Relaxed structures from a DFT study of Mn at the (10-13)[1-210] symmetric tilt grain boundary in hcp Ru

They can include metastable forms and reference structures, such as a clean host or a free molecule. Learned potentials proposed many of the starting structures, and made any amorphous part.

A periodic cell (MnRu131, net moment 2.4 μB), relaxed in r2SCAN with the first 18 atoms held:
132
Lattice="8.1123 0 0 4.0562 8.2173 0 0 0 26.9493" pbc="T T T"
Ru 2.028 3.546 0
Ru 4.732 3.546 0
Ru 7.436 3.546 0
Ru 4.732 7.315 0
Ru 7.436 7.315 0
Ru 10.14 7.315 0
Ru 2.028 1.068 1.256
Ru 4.732 1.068 1.256
Ru 7.436 1.068 1.256
Ru 3.38 5.482 1.331
Ru 6.084 5.482 1.331
Ru 8.788 5.482 1.331
Ru 3.38 5.482 25.618
Ru 6.084 5.482 25.618
Ru 8.788 5.482 25.618
Ru 2.028 1.068 25.694
Ru 4.732 1.068 25.694
Ru 7.436 1.068 25.694
Ru 3.378 3.081 2.323
Ru 6.081 3.079 2.324
Ru 8.787 3.08 2.324
Ru 4.732 7.539 2.619
Ru 7.436 7.538 2.62
Ru 10.141 7.539 2.619
Ru 4.731 5.1 3.573
Ru 7.435 5.099 3.575
Ru 10.141 5.1 3.573
Ru 2.028 1.344 3.841
Ru 4.732 1.344 3.841
Ru 7.436 1.342 3.843
Ru 6.082 7.104 4.819
Ru 8.787 7.104 4.819
Ru 11.491 7.103 4.821
Ru 3.38 3.333 5.011
Ru 6.085 3.34 5
Ru 8.789 3.34 4.999
Ru 0.675 0.892 6.039
Ru 3.379 0.893 6.039
Ru 6.083 0.892 6.039
Ru 4.733 5.333 6.228
Ru 7.437 5.331 6.23
Ru 10.14 5.333 6.228
Ru 2.028 2.898 7.247
Ru 4.732 2.897 7.248
Ru 7.436 2.894 7.245
Ru 6.085 7.331 7.44
Ru 8.79 7.331 7.44
Ru 11.493 7.326 7.45
Ru 3.38 4.882 8.481
Ru 6.086 4.889 8.476
Ru 8.786 4.889 8.476
Ru 0.68 1.12 8.653
Ru 3.381 1.119 8.669
Ru 6.084 1.119 8.653
Ru 4.738 6.884 9.641
Ru 10.134 6.883 9.641
Ru 7.436 6.894 9.657
Ru 2.025 3.132 9.895
Ru 4.737 3.133 9.896
Ru 7.437 3.127 9.904
Ru 2.029 0.691 10.852
Ru 4.732 0.69 10.853
Ru 7.437 0.691 10.853
Ru 6.077 5.134 11.148
Ru 8.8 5.135 11.148
Ru 3.382 5.135 11.155
Ru 3.379 2.721 12.146
Ru 6.086 2.737 12.145
Ru 8.786 2.737 12.145
Ru 4.71 7.15 12.216
Mn 7.439 7.098 12.237
Ru 10.167 7.148 12.216
Ru 2.024 0.904 13.48
Ru 4.738 0.905 13.48
Ru 7.437 0.901 13.47
Ru 4.731 4.677 13.472
Ru 7.434 4.669 13.496
Ru 10.136 4.677 13.473
Ru 4.738 7.144 14.725
Ru 7.437 7.143 14.732
Ru 10.135 7.144 14.725
Ru 3.38 2.73 14.804
Ru 6.079 2.726 14.803
Ru 8.794 2.726 14.803
Ru 3.381 5.131 15.796
Ru 6.085 5.131 15.793
Ru 8.789 5.131 15.793
Ru 2.027 0.677 16.089
Ru 4.733 0.677 16.089
Ru 7.437 0.675 16.091
Ru 7.437 3.116 17.044
Ru 2.029 3.117 17.051
Ru 4.731 3.117 17.051
Ru 4.731 6.876 17.313
Ru 7.436 6.877 17.306
Ru 10.141 6.876 17.313
Ru 0.677 1.114 18.291
Ru 3.38 1.116 18.291
Ru 6.083 1.114 18.291
Ru 3.379 4.879 18.475
Ru 6.085 4.877 18.472
Ru 8.786 4.877 18.472
Ru 6.085 7.322 19.502
Ru 8.788 7.322 19.502
Ru 11.493 7.323 19.505
Ru 2.028 2.888 19.701
Ru 4.733 2.888 19.702
Ru 7.436 2.888 19.703
Ru 4.732 5.327 20.721
Ru 7.436 5.326 20.72
Ru 10.14 5.327 20.72
Ru 0.675 0.89 20.916
Ru 3.379 0.89 20.915
Ru 6.083 0.89 20.916
Ru 3.381 3.336 21.949
Ru 6.085 3.336 21.948
Ru 8.789 3.336 21.948
Ru 6.084 7.1 22.128
Ru 8.788 7.1 22.128
Ru 11.492 7.1 22.129
Ru 2.028 1.339 23.108
Ru 4.732 1.339 23.108
Ru 7.436 1.34 23.108
Ru 4.732 5.096 23.374
Ru 7.436 5.096 23.374
Ru 10.139 5.095 23.374
Ru 4.732 7.537 24.33
Ru 7.436 7.537 24.33
Ru 10.14 7.537 24.331
Ru 3.378 3.079 24.626
Ru 6.082 3.08 24.627
Ru 8.786 3.08 24.627

A periodic cell (MnRu131, net moment 2.4 μB), relaxed in r2SCAN with the first 18 atoms held:
132
Lattice="8.1123 0 0 4.0562 8.2173 0 0 0 26.9493" pbc="T T T"
Ru 2.028 3.546 0
Ru 4.732 3.546 0
Ru 7.436 3.546 0
Ru 4.732 7.315 0
Ru 7.436 7.315 0
Ru 10.14 7.315 0
Ru 2.028 1.068 1.256
Ru 4.732 1.068 1.256
Ru 7.436 1.068 1.256
Ru 3.38 5.482 1.331
Ru 6.084 5.482 1.331
Ru 8.788 5.482 1.331
Ru 3.38 5.482 25.618
Ru 6.084 5.482 25.618
Ru 8.788 5.482 25.618
Ru 2.028 1.068 25.694
Ru 4.732 1.068 25.694
Ru 7.436 1.068 25.694
Ru 3.378 3.08 2.324
Ru 6.082 3.079 2.325
Ru 8.786 3.079 2.324
Ru 4.732 7.538 2.619
Ru 7.436 7.537 2.619
Ru 10.14 7.536 2.62
Ru 4.731 5.098 3.576
Ru 7.436 5.098 3.576
Ru 10.14 5.098 3.575
Ru 2.029 1.341 3.842
Ru 4.733 1.341 3.842
Ru 7.437 1.341 3.842
Ru 6.083 7.102 4.821
Ru 8.788 7.103 4.819
Ru 11.491 7.103 4.819
Ru 3.381 3.338 5.002
Ru 6.085 3.337 5.001
Ru 8.789 3.338 5.002
Ru 0.675 0.893 6.035
Ru 3.38 0.893 6.035
Ru 6.083 0.892 6.037
Ru 4.733 5.329 6.229
Ru 7.437 5.328 6.229
Ru 10.141 5.325 6.236
Ru 2.028 2.892 7.249
Ru 4.733 2.889 7.252
Ru 7.436 2.888 7.252
Ru 6.085 7.327 7.444
Ru 8.789 7.327 7.445
Ru 11.494 7.327 7.444
Ru 3.38 4.884 8.477
Ru 6.084 4.884 8.477
Ru 8.788 4.884 8.477
Ru 0.677 1.12 8.658
Ru 3.382 1.12 8.658
Ru 6.086 1.114 8.665
Ru 4.734 6.884 9.636
Ru 7.435 6.884 9.636
Ru 10.141 6.876 9.641
Ru 2.029 3.117 9.907
Ru 4.732 3.123 9.896
Ru 7.438 3.123 9.896
Ru 2.029 0.683 10.878
Ru 4.728 0.682 10.863
Ru 7.442 0.682 10.863
Ru 3.388 5.144 11.154
Ru 6.086 5.148 11.155
Ru 8.785 5.143 11.154
Ru 3.374 2.737 12.141
Ru 6.083 2.748 12.141
Ru 8.793 2.737 12.14
Ru 4.724 7.141 12.237
Ru 7.448 7.141 12.237
Ru 10.142 7.15 12.22
Mn 2.03 0.907 13.475
Ru 4.782 0.906 13.475
Ru 7.389 0.908 13.475
Ru 4.727 4.669 13.475
Ru 7.436 4.669 13.475
Ru 10.138 4.661 13.476
Ru 4.723 7.143 14.713
Ru 7.447 7.142 14.713
Ru 10.141 7.151 14.73
Ru 3.375 2.736 14.81
Ru 6.084 2.746 14.81
Ru 8.794 2.736 14.81
Ru 3.387 5.143 15.796
Ru 6.086 5.147 15.795
Ru 8.784 5.143 15.795
Ru 2.029 0.683 16.072
Ru 4.728 0.682 16.087
Ru 7.442 0.682 16.087
Ru 2.028 3.118 17.042
Ru 4.732 3.123 17.054
Ru 7.437 3.123 17.054
Ru 4.734 6.883 17.313
Ru 7.435 6.883 17.313
Ru 10.141 6.875 17.309
Ru 0.676 1.12 18.292
Ru 3.381 1.121 18.292
Ru 6.085 1.114 18.285
Ru 3.38 4.883 18.474
Ru 6.084 4.883 18.474
Ru 8.788 4.884 18.474
Ru 6.085 7.328 19.505
Ru 8.788 7.327 19.504
Ru 11.494 7.327 19.505
Ru 2.028 2.891 19.701
Ru 4.733 2.888 19.698
Ru 7.436 2.888 19.698
Ru 4.732 5.329 20.72
Ru 7.437 5.329 20.721
Ru 10.14 5.325 20.713
Ru 0.675 0.892 20.915
Ru 3.38 0.892 20.915
Ru 6.083 0.891 20.913
Ru 3.381 3.339 21.947
Ru 6.085 3.338 21.948
Ru 8.789 3.339 21.947
Ru 6.084 7.101 22.128
Ru 8.789 7.103 22.13
Ru 11.492 7.102 22.13
Ru 2.028 1.341 23.108
Ru 4.732 1.342 23.108
Ru 7.436 1.342 23.108
Ru 4.731 5.098 23.374
Ru 7.436 5.098 23.374
Ru 10.14 5.098 23.375
Ru 4.732 7.538 24.33
Ru 7.436 7.538 24.33
Ru 10.14 7.537 24.33
Ru 3.378 3.08 24.626
Ru 6.082 3.079 24.625
Ru 8.786 3.08 24.626

A periodic cell (MnRu131, net moment 1.5 μB), relaxed in r2SCAN with the first 18 atoms held:
132
Lattice="8.1123 0 0 4.0562 8.2173 0 0 0 26.9493" pbc="T T T"
Ru 2.028 3.546 0
Ru 4.732 3.546 0
Ru 7.436 3.546 0
Ru 4.732 7.315 0
Ru 7.436 7.315 0
Ru 10.14 7.315 0
Ru 2.028 1.068 1.256
Ru 4.732 1.068 1.256
Ru 7.436 1.068 1.256
Ru 3.38 5.482 1.331
Ru 6.084 5.482 1.331
Ru 8.788 5.482 1.331
Ru 3.38 5.482 25.618
Ru 6.084 5.482 25.618
Ru 8.788 5.482 25.618
Ru 2.028 1.068 25.694
Ru 4.732 1.068 25.694
Ru 7.436 1.068 25.694
Ru 3.377 3.08 2.322
Ru 6.082 3.079 2.323
Ru 8.786 3.08 2.321
Ru 4.732 7.537 2.619
Ru 7.436 7.537 2.619
Ru 10.14 7.537 2.617
Ru 4.731 5.098 3.574
Ru 7.436 5.098 3.574
Ru 10.14 5.094 3.58
Ru 2.028 1.338 3.844
Ru 4.733 1.34 3.84
Ru 7.436 1.34 3.84
Ru 6.083 7.099 4.822
Ru 8.786 7.102 4.818
Ru 11.491 7.101 4.818
Ru 3.381 3.336 5.002
Ru 6.085 3.338 4.999
Ru 8.789 3.336 5.002
Ru 0.675 0.892 6.032
Ru 3.379 0.892 6.032
Ru 6.083 0.892 6.034
Ru 4.732 5.325 6.233
Ru 7.438 5.325 6.232
Ru 10.141 5.327 6.229
Ru 4.732 2.891 7.245
Ru 7.436 2.891 7.244
Ru 2.028 2.885 7.258
Ru 6.085 7.327 7.444
Ru 8.79 7.327 7.442
Ru 11.494 7.327 7.442
Ru 3.385 4.888 8.477
Ru 6.084 4.877 8.478
Ru 8.783 4.888 8.477
Ru 0.682 1.122 8.656
Ru 3.377 1.123 8.656
Ru 6.086 1.116 8.654
Ru 4.734 6.872 9.632
Ru 7.434 6.872 9.632
Ru 10.14 6.878 9.637
Ru 2.029 3.123 9.886
Ru 4.729 3.117 9.9
Ru 7.441 3.117 9.899
Mn 2.029 0.673 10.867
Ru 4.738 0.685 10.86
Ru 7.432 0.685 10.86
Ru 6.086 5.141 11.148
Ru 3.382 5.138 11.152
Ru 8.79 5.138 11.152
Ru 3.382 2.737 12.144
Ru 6.084 2.736 12.143
Ru 8.785 2.736 12.144
Ru 4.743 7.15 12.211
Ru 7.429 7.15 12.211
Ru 10.142 7.147 12.223
Ru 2.029 0.892 13.488
Ru 4.729 0.906 13.473
Ru 7.442 0.905 13.473
Ru 4.723 4.673 13.473
Ru 7.44 4.673 13.472
Ru 10.138 4.677 13.475
Ru 10.141 7.149 14.729
Ru 4.737 7.154 14.729
Ru 7.432 7.154 14.729
Ru 3.379 2.738 14.807
Ru 6.085 2.738 14.806
Ru 8.789 2.738 14.806
Ru 3.38 5.14 15.799
Ru 6.086 5.138 15.793
Ru 8.791 5.139 15.799
Ru 2.028 0.686 16.091
Ru 4.734 0.682 16.092
Ru 7.435 0.682 16.093
Ru 2.029 3.125 17.049
Ru 4.732 3.122 17.048
Ru 7.437 3.122 17.048
Ru 4.732 6.878 17.312
Ru 7.436 6.878 17.312
Ru 10.14 6.878 17.315
Ru 0.676 1.117 18.293
Ru 3.381 1.117 18.293
Ru 6.085 1.118 18.294
Ru 3.38 4.882 18.475
Ru 6.084 4.882 18.474
Ru 8.787 4.882 18.475
Ru 6.085 7.327 19.505
Ru 8.789 7.327 19.506
Ru 11.494 7.327 19.506
Ru 2.028 2.891 19.703
Ru 4.733 2.891 19.703
Ru 7.436 2.891 19.702
Ru 4.732 5.33 20.721
Ru 7.436 5.329 20.721
Ru 10.14 5.329 20.722
Ru 0.675 0.893 20.916
Ru 3.379 0.893 20.916
Ru 6.083 0.893 20.918
Ru 3.381 3.338 21.949
Ru 6.085 3.338 21.949
Ru 8.789 3.338 21.949
Ru 6.084 7.102 22.13
Ru 8.788 7.102 22.13
Ru 11.492 7.102 22.13
Ru 2.028 1.341 23.109
Ru 4.732 1.341 23.109
Ru 7.436 1.342 23.109
Ru 4.732 5.097 23.374
Ru 7.436 5.097 23.374
Ru 10.14 5.098 23.375
Ru 4.732 7.538 24.331
Ru 7.436 7.538 24.331
Ru 10.14 7.538 24.33
Ru 3.378 3.08 24.627
Ru 6.082 3.08 24.627
Ru 8.787 3.08 24.627

A periodic cell (MnRu131, net moment 2 μB), relaxed in r2SCAN with the first 18 atoms held:
132
Lattice="8.1123 0 0 4.0562 8.2173 0 0 0 26.9493" pbc="T T T"
Ru 2.028 3.546 0
Ru 4.732 3.546 0
Ru 7.436 3.546 0
Ru 4.732 7.315 0
Ru 7.436 7.315 0
Ru 10.14 7.315 0
Ru 2.028 1.068 1.256
Ru 4.732 1.068 1.256
Ru 7.436 1.068 1.256
Ru 3.38 5.482 1.331
Ru 6.084 5.482 1.331
Ru 8.788 5.482 1.331
Ru 3.38 5.482 25.618
Ru 6.084 5.482 25.618
Ru 8.788 5.482 25.618
Ru 2.028 1.068 25.694
Ru 4.732 1.068 25.694
Ru 7.436 1.068 25.694
Ru 3.377 3.08 2.322
Ru 6.083 3.08 2.322
Ru 8.786 3.08 2.323
Ru 4.732 7.538 2.618
Ru 7.437 7.538 2.617
Ru 10.14 7.538 2.617
Ru 4.731 5.098 3.574
Ru 7.436 5.099 3.573
Ru 10.139 5.099 3.573
Ru 2.029 1.34 3.84
Ru 4.733 1.342 3.837
Ru 7.437 1.34 3.84
Ru 6.084 7.103 4.817
Ru 8.787 7.098 4.824
Ru 11.491 7.103 4.817
Ru 3.381 3.337 4.997
Ru 6.085 3.337 4.997
Ru 8.789 3.334 5.006
Ru 0.675 0.891 6.034
Ru 3.379 0.893 6.03
Ru 6.084 0.893 6.03
Ru 4.733 5.33 6.224
Ru 7.437 5.328 6.229
Ru 10.142 5.328 6.228
Ru 2.029 2.891 7.242
Ru 4.732 2.89 7.247
Ru 7.436 2.892 7.242
Ru 6.087 7.323 7.444
Ru 8.79 7.326 7.442
Ru 11.493 7.323 7.445
Ru 3.381 4.886 8.469
Ru 6.083 4.887 8.469
Ru 8.788 4.877 8.483
Ru 0.678 1.118 8.659
Ru 3.382 1.117 8.653
Ru 6.087 1.117 8.653
Ru 4.732 6.875 9.637
Ru 7.432 6.884 9.634
Ru 10.145 6.884 9.634
Ru 2.027 3.128 9.89
Ru 4.734 3.126 9.895
Ru 7.44 3.127 9.89
Ru 2.028 0.681 10.854
Ru 4.733 0.687 10.856
Ru 7.439 0.681 10.854
Ru 8.791 5.137 11.13
Ru 3.376 5.131 11.156
Ru 6.093 5.131 11.156
Ru 3.391 2.735 12.144
Ru 6.072 2.736 12.144
Mn 8.788 2.736 12.154
Ru 7.44 7.148 12.214
Ru 10.141 7.148 12.214
Ru 4.734 7.15 12.215
Ru 2.04 0.874 13.486
Ru 4.734 0.893 13.476
Ru 7.429 0.875 13.486
Ru 4.73 4.678 13.477
Ru 7.438 4.676 13.486
Ru 10.134 4.676 13.486
Ru 4.732 7.158 14.739
Ru 7.426 7.159 14.73
Ru 10.151 7.159 14.729
Ru 3.377 2.733 14.801
Ru 6.088 2.732 14.801
Ru 8.789 2.735 14.816
Ru 3.381 5.135 15.803
Ru 6.087 5.135 15.803
Ru 8.79 5.13 15.793
Ru 2.027 0.685 16.101
Ru 4.732 0.677 16.095
Ru 7.438 0.685 16.101
Ru 4.732 3.118 17.045
Ru 2.029 3.125 17.05
Ru 7.436 3.125 17.05
Ru 4.732 6.876 17.318
Ru 7.438 6.876 17.313
Ru 10.138 6.876 17.313
Ru 0.676 1.116 18.299
Ru 3.381 1.117 18.297
Ru 6.084 1.117 18.297
Ru 3.38 4.879 18.474
Ru 6.083 4.879 18.475
Ru 8.788 4.883 18.479
Ru 6.085 7.326 19.509
Ru 8.789 7.324 19.506
Ru 11.492 7.326 19.508
Ru 2.028 2.89 19.704
Ru 4.732 2.89 19.703
Ru 7.436 2.89 19.704
Ru 4.732 5.329 20.722
Ru 7.436 5.329 20.723
Ru 10.14 5.329 20.723
Ru 0.675 0.891 20.92
Ru 3.379 0.892 20.919
Ru 6.083 0.892 20.919
Ru 3.381 3.337 21.949
Ru 6.085 3.337 21.949
Ru 8.789 3.337 21.95
Ru 6.084 7.101 22.131
Ru 8.788 7.102 22.132
Ru 11.492 7.101 22.131
Ru 2.028 1.341 23.11
Ru 4.732 1.34 23.109
Ru 7.436 1.341 23.111
Ru 4.732 5.097 23.375
Ru 7.436 5.097 23.375
Ru 10.14 5.097 23.375
Ru 4.732 7.537 24.332
Ru 7.436 7.538 24.331
Ru 10.14 7.537 24.331
Ru 3.378 3.08 24.628
Ru 6.082 3.08 24.628
Ru 8.787 3.079 24.627

A periodic cell (MnRu131, net moment 2.1 μB), relaxed in r2SCAN with the first 18 atoms held:
132
Lattice="8.1123 0 0 4.0562 8.2173 0 0 0 26.9493" pbc="T T T"
Ru 2.028 3.546 0
Ru 4.732 3.546 0
Ru 7.436 3.546 0
Ru 4.732 7.315 0
Ru 7.436 7.315 0
Ru 10.14 7.315 0
Ru 2.028 1.068 1.256
Ru 4.732 1.068 1.256
Ru 7.436 1.068 1.256
Ru 3.38 5.482 1.331
Ru 6.084 5.482 1.331
Ru 8.788 5.482 1.331
Ru 3.38 5.482 25.618
Ru 6.084 5.482 25.618
Ru 8.788 5.482 25.618
Ru 2.028 1.068 25.694
Ru 4.732 1.068 25.694
Ru 7.436 1.068 25.694
Ru 3.378 3.082 2.319
Ru 6.082 3.082 2.319
Ru 8.786 3.08 2.323
Ru 4.732 7.538 2.619
Ru 7.437 7.539 2.618
Ru 10.14 7.539 2.618
Ru 4.731 5.098 3.576
Ru 7.435 5.098 3.574
Ru 10.141 5.098 3.574
Ru 2.029 1.343 3.839
Ru 4.732 1.337 3.845
Ru 7.436 1.343 3.839
Ru 6.083 7.102 4.823
Ru 8.787 7.104 4.821
Ru 11.491 7.103 4.823
Ru 3.381 3.339 4.998
Ru 6.084 3.339 4.998
Ru 8.789 3.339 4.999
Ru 0.675 0.896 6.032
Ru 3.38 0.897 6.034
Ru 6.083 0.897 6.033
Ru 4.733 5.33 6.23
Ru 7.434 5.332 6.222
Ru 10.144 5.333 6.223
Ru 2.027 2.895 7.246
Ru 7.437 2.895 7.246
Ru 4.732 2.891 7.25
Ru 6.083 7.329 7.44
Ru 8.789 7.326 7.449
Ru 11.496 7.329 7.44
Ru 3.377 4.884 8.478
Ru 6.087 4.885 8.478
Ru 8.788 4.9 8.459
Ru 0.678 1.12 8.658
Ru 3.378 1.128 8.655
Ru 6.09 1.127 8.655
Ru 4.732 6.88 9.634
Ru 7.437 6.889 9.622
Ru 10.14 6.889 9.623
Ru 2.03 3.127 9.904
Ru 4.733 3.122 9.9
Ru 7.437 3.126 9.904
Ru 2.027 0.685 10.856
Ru 4.733 0.676 10.857
Ru 7.438 0.684 10.856
Ru 3.393 5.134 11.152
Ru 6.077 5.135 11.152
Mn 8.791 5.119 11.156
Ru 3.376 2.738 12.144
Ru 6.086 2.739 12.144
Ru 8.788 2.733 12.162
Ru 7.438 7.148 12.219
Ru 10.142 7.149 12.219
Ru 4.734 7.152 12.217
Ru 2.038 0.884 13.471
Ru 4.733 0.898 13.474
Ru 7.428 0.884 13.471
Ru 4.729 4.673 13.477
Ru 7.425 4.676 13.505
Ru 10.146 4.676 13.504
Ru 4.732 7.146 14.732
Ru 7.435 7.142 14.731
Ru 10.142 7.142 14.731
Ru 3.383 2.728 14.811
Ru 6.081 2.727 14.812
Ru 8.788 2.735 14.801
Ru 3.38 5.129 15.797
Ru 6.086 5.129 15.797
Ru 8.79 5.13 15.805
Ru 2.028 0.676 16.095
Ru 4.732 0.676 16.096
Ru 7.436 0.676 16.096
Ru 2.029 3.116 17.051
Ru 4.732 3.117 17.053
Ru 7.436 3.116 17.051
Ru 4.732 6.869 17.314
Ru 7.437 6.874 17.319
Ru 10.14 6.874 17.319
Ru 0.676 1.114 18.296
Ru 3.38 1.113 18.295
Ru 6.085 1.113 18.295
Ru 3.379 4.878 18.479
Ru 6.083 4.878 18.479
Ru 8.788 4.876 18.475
Ru 6.085 7.322 19.508
Ru 8.789 7.323 19.511
Ru 11.493 7.322 19.508
Ru 2.028 2.886 19.705
Ru 4.732 2.886 19.704
Ru 7.436 2.886 19.705
Ru 4.732 5.325 20.723
Ru 7.436 5.326 20.723
Ru 10.14 5.326 20.723
Ru 0.675 0.889 20.918
Ru 3.379 0.889 20.919
Ru 6.084 0.889 20.919
Ru 3.381 3.335 21.95
Ru 6.085 3.335 21.95
Ru 8.789 3.336 21.95
Ru 6.084 7.099 22.131
Ru 8.788 7.099 22.13
Ru 11.492 7.099 22.132
Ru 2.028 1.339 23.11
Ru 4.732 1.34 23.111
Ru 7.436 1.339 23.11
Ru 4.732 5.095 23.376
Ru 7.436 5.096 23.376
Ru 10.14 5.095 23.376
Ru 4.732 7.537 24.331
Ru 7.436 7.537 24.331
Ru 10.14 7.537 24.331
Ru 3.378 3.079 24.627
Ru 6.082 3.079 24.627
Ru 8.786 3.079 24.627

A periodic cell (MnRu131, net moment 1.8 μB), relaxed in r2SCAN with the first 18 atoms held:
132
Lattice="8.1123 0 0 4.0562 8.2173 0 0 0 26.9493" pbc="T T T"
Ru 2.028 3.546 0
Ru 4.732 3.546 0
Ru 7.436 3.546 0
Ru 4.732 7.315 0
Ru 7.436 7.315 0
Ru 10.14 7.315 0
Ru 2.028 1.068 1.256
Ru 4.732 1.068 1.256
Ru 7.436 1.068 1.256
Ru 3.38 5.482 1.331
Ru 6.084 5.482 1.331
Ru 8.788 5.482 1.331
Ru 3.38 5.482 25.618
Ru 6.084 5.482 25.618
Ru 8.788 5.482 25.618
Ru 2.028 1.068 25.694
Ru 4.732 1.068 25.694
Ru 7.436 1.068 25.694
Ru 3.378 3.079 2.323
Ru 6.082 3.079 2.323
Ru 8.786 3.079 2.323
Ru 4.732 7.537 2.618
Ru 7.436 7.538 2.618
Ru 10.14 7.534 2.622
Ru 4.731 5.096 3.578
Ru 7.436 5.096 3.578
Ru 10.14 5.098 3.576
Ru 2.028 1.34 3.84
Ru 4.733 1.342 3.839
Ru 7.436 1.342 3.839
Ru 6.083 7.102 4.818
Ru 8.788 7.103 4.821
Ru 11.491 7.103 4.821
Ru 3.383 3.337 4.999
Ru 6.085 3.336 5.003
Ru 8.787 3.337 4.999
Ru 0.676 0.893 6.031
Ru 3.378 0.893 6.031
Ru 6.083 0.891 6.035
Ru 4.734 5.327 6.226
Ru 7.435 5.327 6.226
Ru 10.141 5.324 6.24
Ru 2.028 2.898 7.241
Ru 7.438 2.89 7.25
Ru 4.731 2.89 7.25
Ru 6.085 7.326 7.443
Ru 8.785 7.333 7.444
Ru 11.499 7.332 7.444
Ru 3.376 4.884 8.467
Ru 6.084 4.882 8.476
Ru 8.792 4.885 8.466
Ru 0.674 1.113 8.654
Ru 3.385 1.113 8.654
Ru 6.086 1.116 8.658
Ru 4.733 6.877 9.636
Ru 7.435 6.877 9.635
Ru 10.14 6.875 9.636
Mn 2.029 3.122 9.895
Ru 4.742 3.118 9.899
Ru 7.428 3.119 9.899
Ru 2.029 0.688 10.87
Ru 4.731 0.683 10.855
Ru 7.439 0.683 10.855
Ru 3.381 5.15 11.158
Ru 6.086 5.139 11.151
Ru 8.791 5.149 11.158
Ru 3.371 2.733 12.149
Ru 6.083 2.741 12.148
Ru 8.796 2.733 12.15
Ru 4.728 7.14 12.22
Ru 7.444 7.14 12.22
Ru 10.142 7.151 12.219
Ru 2.028 0.92 13.468
Ru 4.735 0.904 13.478
Ru 7.435 0.904 13.479
Ru 4.729 4.675 13.481
Ru 7.433 4.675 13.481
Ru 10.137 4.675 13.474
Ru 4.728 7.147 14.729
Ru 7.441 7.146 14.728
Ru 10.14 7.154 14.732
Ru 3.382 2.735 14.81
Ru 6.084 2.736 14.806
Ru 8.786 2.735 14.81
Ru 3.383 5.138 15.796
Ru 6.085 5.139 15.799
Ru 8.788 5.138 15.796
Ru 2.028 0.675 16.091
Ru 4.732 0.682 16.094
Ru 7.437 0.682 16.094
Ru 2.028 3.116 17.045
Ru 4.732 3.122 17.052
Ru 7.437 3.122 17.053
Ru 4.732 6.877 17.314
Ru 7.436 6.877 17.314
Ru 10.14 6.877 17.315
Ru 0.677 1.117 18.294
Ru 3.38 1.117 18.294
Ru 6.084 1.117 18.294
Ru 3.379 4.881 18.476
Ru 6.083 4.882 18.476
Ru 8.788 4.882 18.476
Ru 6.085 7.326 19.506
Ru 8.789 7.327 19.507
Ru 11.493 7.327 19.507
Ru 2.028 2.89 19.702
Ru 4.732 2.89 19.703
Ru 7.437 2.89 19.703
Ru 4.732 5.328 20.722
Ru 7.436 5.329 20.722
Ru 10.14 5.328 20.721
Ru 0.675 0.892 20.918
Ru 3.379 0.892 20.918
Ru 6.083 0.891 20.917
Ru 3.381 3.337 21.949
Ru 6.085 3.337 21.948
Ru 8.789 3.337 21.949
Ru 6.083 7.101 22.13
Ru 8.788 7.102 22.131
Ru 11.492 7.102 22.13
Ru 2.028 1.341 23.11
Ru 4.732 1.341 23.11
Ru 7.436 1.341 23.11
Ru 4.732 5.097 23.375
Ru 7.436 5.097 23.375
Ru 10.14 5.097 23.375
Ru 4.732 7.537 24.331
Ru 7.436 7.537 24.331
Ru 10.14 7.537 24.331
Ru 3.378 3.08 24.627
Ru 6.082 3.08 24.627
Ru 8.787 3.08 24.627
